Crystal record: RaTe3 (P-421m)

The starting structure is a guess, made by putting other elements into another crystal's structure, with its cell estimated from like compounds, by learned potentials and a fit to DFT's volumes.

VASP relaxed the cell in PBEsol, with PBE PAW potentials (Te, Ra_sv), a 520 eV cutoff, Gaussian smearing of 0.02 eV. That geometry also served for the hybrid HSE06 (our DFT code) and the hybrid HSEsol+SOC (our DFT code).

Computing times, on virtual CPUs of a shared AMD EPYC server
Method | k-points | One run
PBEsol (VASP) | 3×3×6 | not given
r2SCAN (our DFT code) | 3×3×6 | 50 s on 1 CPU
mBEEF (VASP) | 3×3×6 | not given
HSE06 (our DFT code) | 2×2×4 | 86 s on 2 CPUs
HSEsol+SOC (our DFT code) | 2×2×4 | 9.5 min on 6 CPUs
One run is the wall time to compute the 8-atom cell from scratch, at fixed geometry with those k-points, plus any analysis of its bands, orbitals and charges, which differs between methods.

HSEsol is HSE06's screened hybrid on PBEsol in place of PBE.

{"space_group": "P-421m (No. 113)", "abc_angstrom": [8.007, 8.007, 4.313], "angles": [90, 90, 90], "sites": [["Te", "2c", 0.5, 0, 0.0372], ["Te", "4e", 0.3099, 0.1901, 0.5017], ["Ra", "2a", 0, 0, 0]]}

Property | Method and value
Band gap (eV) | PBEsol gives 0.80, HSE06 gives 1.26, HSEsol+SOC gives 1.17
Formation energy (eV/atom) | PBEsol gives −0.867
Volume per atom (Å³) | PBEsol gives 34.57
Bulk modulus (GPa) | PBEsol gives 32
Harmonic-mean electron mass (m_e) | PBEsol gives 0.202

In PBEsol the gap is nearly direct; the valence edge is mainly Te p; the conduction edge is mainly Te p. r2SCAN in our DFT code disagrees on the harmonic-mean electron mass, giving 0.693 m_e. mBEEF in the program VASP disagrees on the harmonic-mean electron mass, giving 0.595 m_e.

At 0 K, PBEsol finds no imaginary vibration at the zone centre, though the machine-learned potential PET-MAD-S 1.6 finds a vibration that is very soft or unstable.